Relaxed structures from a DFT study of the reaction GeH4(g) + Cl* → GeH3* + HCl(g) (exchange with a surface group; the two bonds swap partners) at a surface Si atom on Cl-covered Si(001)-2×1

They can include metastable forms and reference structures, such as a clean host or a free molecule. Learned potentials proposed many of the starting structures, and made any amorphous part.

A slab (Cl16GeH36Si112), relaxed in r2SCAN+rVV10 with the first 64 atoms held:
165
Lattice="15.3748 0 0 0 15.3748 0 0 0 27.5" pbc="T T F"
H 1.922 0.789 6
H 5.766 0.789 6
H 9.609 0.789 6
H 13.453 0.789 6
H 1.922 3.055 6
H 5.766 3.055 6
H 9.609 3.055 6
H 13.453 3.055 6
H 1.922 4.633 6
H 5.766 4.633 6
H 9.609 4.633 6
H 13.453 4.633 6
H 1.922 6.899 6
H 5.766 6.899 6
H 9.609 6.899 6
H 13.453 6.899 6
H 1.922 8.476 6
H 5.766 8.476 6
H 9.609 8.476 6
H 13.453 8.476 6
H 1.922 10.742 6
H 5.766 10.742 6
H 9.609 10.742 6
H 13.453 10.742 6
H 1.922 12.32 6
H 5.766 12.32 6
H 9.609 12.32 6
H 13.453 12.32 6
H 1.922 14.586 6
H 5.766 14.586 6
H 9.609 14.586 6
H 13.453 14.586 6
Si 1.922 1.922 6.968
Si 5.766 1.922 6.968
Si 9.609 1.922 6.968
Si 13.453 1.922 6.968
Si 1.922 5.766 6.968
Si 5.766 5.766 6.968
Si 9.609 5.766 6.968
Si 13.453 5.766 6.968
Si 1.922 9.609 6.968
Si 5.766 9.609 6.968
Si 9.609 9.609 6.968
Si 13.453 9.609 6.968
Si 1.922 13.453 6.968
Si 5.766 13.453 6.968
Si 9.609 13.453 6.968
Si 13.453 13.453 6.968
Si 0 1.922 8.327
Si 3.844 1.922 8.327
Si 7.687 1.922 8.327
Si 11.531 1.922 8.327
Si 0 5.766 8.327
Si 3.844 5.766 8.327
Si 7.687 5.766 8.327
Si 11.531 5.766 8.327
Si 0 9.609 8.327
Si 3.844 9.609 8.327
Si 7.687 9.609 8.327
Si 11.531 9.609 8.327
Si 0 13.453 8.327
Si 3.844 13.453 8.327
Si 7.687 13.453 8.327
Si 11.531 13.453 8.327
Si 3.874 0 9.684
Si 7.657 0 9.684
Si 11.562 0 9.684
Si 15.344 0 9.684
Si 3.874 3.844 9.684
Si 7.657 3.844 9.684
Si 11.562 3.844 9.684
Si 15.344 3.844 9.684
Si 3.874 7.687 9.684
Si 7.657 7.687 9.684
Si 11.562 7.687 9.684
Si 15.344 7.688 9.684
Si 3.874 11.531 9.684
Si 7.657 11.531 9.684
Si 11.562 11.531 9.684
Si 15.344 11.531 9.684
Si 1.922 0 10.964
Si 9.609 0.001 10.964
Si 1.922 3.844 10.964
Si 9.609 3.843 10.964
Si 1.922 7.688 10.964
Si 9.609 7.687 10.964
Si 1.922 11.532 10.964
Si 9.61 11.531 10.964
Si 5.765 0 11.119
Si 13.453 0 11.119
Si 5.765 3.843 11.119
Si 13.453 3.844 11.119
Si 5.765 7.687 11.119
Si 13.453 7.687 11.119
Si 5.765 11.531 11.119
Si 13.453 11.531 11.119
Si 1.922 1.922 12.286
Si 9.609 1.922 12.287
Si 1.922 5.766 12.287
Si 9.61 5.765 12.286
Si 1.922 9.609 12.287
Si 9.61 9.609 12.286
Si 1.922 13.453 12.287
Si 9.609 13.453 12.285
Si 5.765 1.922 12.516
Si 13.453 1.922 12.516
Si 5.765 5.765 12.516
Si 13.452 5.766 12.517
Si 5.765 9.609 12.516
Si 13.452 9.609 12.517
Si 5.765 13.453 12.516
Si 13.453 13.453 12.516
Si 0.093 1.922 13.767
Si 3.751 1.922 13.768
Si 7.78 1.922 13.768
Si 11.438 1.922 13.768
Si 0.092 5.765 13.768
Si 3.751 5.765 13.768
Si 7.78 5.765 13.765
Si 11.438 5.766 13.768
Si 0.093 9.609 13.768
Si 3.751 9.609 13.768
Si 7.78 9.61 13.766
Si 11.438 9.609 13.769
Si 0.093 13.453 13.768
Si 3.751 13.453 13.768
Si 7.78 13.453 13.766
Si 11.438 13.453 13.767
Si 0.712 0 14.981
Si 3.131 0 14.981
Si 8.399 0 14.981
Si 10.819 0 14.981
Si 0.712 3.843 14.981
Si 3.131 3.844 14.981
Si 8.399 3.844 14.981
Si 10.818 3.844 14.981
Si 0.712 7.687 14.981
Si 3.131 7.688 14.982
Si 8.397 7.687 14.977
Si 10.817 7.687 14.983
Si 0.712 11.531 14.982
Si 3.132 11.531 14.982
Si 8.399 11.532 14.979
Si 10.819 11.532 14.981
Cl 0.008 0 16.915
Cl 3.835 0.001 16.916
Cl 11.522 -0.001 16.915
Cl 0.007 3.843 16.915
Cl 3.834 3.844 16.916
Cl 7.696 3.846 16.916
Cl 11.521 3.845 16.916
Cl 0.006 7.688 16.915
Cl 3.835 7.689 16.916
Cl 7.684 7.681 16.909
Cl 11.513 7.685 16.92
Cl 0.009 11.53 16.916
Cl 3.836 11.53 16.916
Cl 7.693 11.53 16.913
Cl 11.525 11.535 16.914
Cl 7.696 15.373 16.915
H 9.827 9.717 18.981
H 7.46 9.671 19.729
Ge 8.879 9.245 20.071
H 8.939 7.728 20.174
H 9.281 9.86 21.403

A slab (Cl15GeH35Si112), relaxed in r2SCAN+rVV10 with the first 64 atoms held:
163
Lattice="15.3748 0 0 0 15.3748 0 0 0 27.5" pbc="T T F"
H 1.922 0.789 6
H 5.766 0.789 6
H 9.609 0.789 6
H 13.453 0.789 6
H 1.922 3.055 6
H 5.766 3.055 6
H 9.609 3.055 6
H 13.453 3.055 6
H 1.922 4.633 6
H 5.766 4.633 6
H 9.609 4.633 6
H 13.453 4.633 6
H 1.922 6.899 6
H 5.766 6.899 6
H 9.609 6.899 6
H 13.453 6.899 6
H 1.922 8.476 6
H 5.766 8.476 6
H 9.609 8.476 6
H 13.453 8.476 6
H 1.922 10.742 6
H 5.766 10.742 6
H 9.609 10.742 6
H 13.453 10.742 6
H 1.922 12.32 6
H 5.766 12.32 6
H 9.609 12.32 6
H 13.453 12.32 6
H 1.922 14.586 6
H 5.766 14.586 6
H 9.609 14.586 6
H 13.453 14.586 6
Si 1.922 1.922 6.968
Si 5.766 1.922 6.968
Si 9.609 1.922 6.968
Si 13.453 1.922 6.968
Si 1.922 5.766 6.968
Si 5.766 5.766 6.968
Si 9.609 5.766 6.968
Si 13.453 5.766 6.968
Si 1.922 9.609 6.968
Si 5.766 9.609 6.968
Si 9.609 9.609 6.968
Si 13.453 9.609 6.968
Si 1.922 13.453 6.968
Si 5.766 13.453 6.968
Si 9.609 13.453 6.968
Si 13.453 13.453 6.968
Si 0 1.922 8.327
Si 3.844 1.922 8.327
Si 7.687 1.922 8.327
Si 11.531 1.922 8.327
Si 0 5.766 8.327
Si 3.844 5.766 8.327
Si 7.687 5.766 8.327
Si 11.531 5.766 8.327
Si 0 9.609 8.327
Si 3.844 9.609 8.327
Si 7.687 9.609 8.327
Si 11.531 9.609 8.327
Si 0 13.453 8.327
Si 3.844 13.453 8.327
Si 7.687 13.453 8.327
Si 11.531 13.453 8.327
Si 3.873 0 9.682
Si 7.657 0 9.684
Si 11.564 0 9.682
Si 15.344 0 9.685
Si 3.878 3.845 9.687
Si 7.656 3.843 9.683
Si 11.559 3.844 9.684
Si 15.345 3.843 9.683
Si 3.875 7.687 9.686
Si 7.656 7.687 9.685
Si 11.558 7.687 9.685
Si 15.343 7.688 9.684
Si 3.878 11.53 9.686
Si 7.657 11.532 9.683
Si 11.563 11.532 9.682
Si 15.346 11.532 9.683
Si 1.922 -0.001 10.964
Si 9.612 0.001 10.96
Si 1.922 3.843 10.963
Si 9.605 3.846 10.964
Si 1.921 7.687 10.963
Si 9.606 7.687 10.969
Si 1.923 11.53 10.964
Si 9.61 11.532 10.96
Si 5.763 0 11.116
Si 13.452 0 11.119
Si 13.452 3.841 11.115
Si 5.77 3.85 11.126
Si 5.766 7.687 11.124
Si 13.45 7.687 11.117
Si 5.77 11.525 11.125
Si 13.454 11.533 11.115
Si 1.922 1.921 12.286
Si 9.611 1.921 12.282
Si 1.919 5.764 12.285
Si 9.594 5.764 12.292
Si 1.922 9.608 12.287
Si 9.604 9.615 12.283
Si 1.922 13.452 12.287
Si 9.614 13.454 12.28
Si 5.764 1.922 12.513
Si 13.451 1.922 12.515
Si 5.777 5.772 12.532
Si 13.449 5.762 12.509
Si 5.776 9.603 12.529
Si 13.45 9.613 12.51
Si 5.763 13.453 12.512
Si 13.452 13.452 12.516
Si 0.092 1.921 13.766
Si 3.75 1.922 13.767
Si 7.78 1.92 13.757
Si 11.437 1.922 13.768
Si 0.086 5.762 13.763
Si 3.749 5.764 13.765
Si 7.788 5.793 13.805
Si 11.433 5.758 13.754
Si 0.088 9.611 13.763
Si 3.752 9.607 13.769
Si 7.795 9.588 13.784
Si 11.434 9.614 13.758
Si 0.092 13.452 13.766
Si 3.751 13.451 13.769
Si 7.781 13.459 13.753
Si 11.437 13.451 13.769
Si 0.712 -0.001 14.98
Si 3.131 -0.001 14.98
Si 8.399 0.001 14.975
Si 10.818 0 14.979
Si 0.708 3.843 14.98
Si 3.128 3.843 14.98
Si 8.392 3.84 14.973
Si 10.812 3.844 14.98
Si 0.699 7.687 14.973
Si 3.114 7.683 14.97
Si 10.824 7.684 14.956
Si 0.709 11.53 14.979
Si 3.129 11.528 14.981
Si 8.389 11.536 14.962
Si 10.808 11.529 14.981
Si 8.412 7.699 15.066
Cl 0.009 -0.001 16.915
Cl 3.834 0 16.916
Cl 11.519 0 16.915
Cl 0.003 3.843 16.914
Cl 3.826 3.844 16.918
Cl 7.669 3.793 16.906
Cl 11.503 3.849 16.921
Cl 0.02 7.687 16.916
Cl 3.775 7.665 16.924
Cl 11.641 7.666 16.857
Cl 0.002 11.529 16.913
Cl 3.825 11.522 16.92
Cl 11.493 11.518 16.924
Cl 7.645 11.57 16.888
Cl 7.692 15.372 16.909
Ge 7.946 7.848 17.405
H 6.5 8.243 17.65
H 8.882 8.918 17.944
H 8.264 6.512 18.055
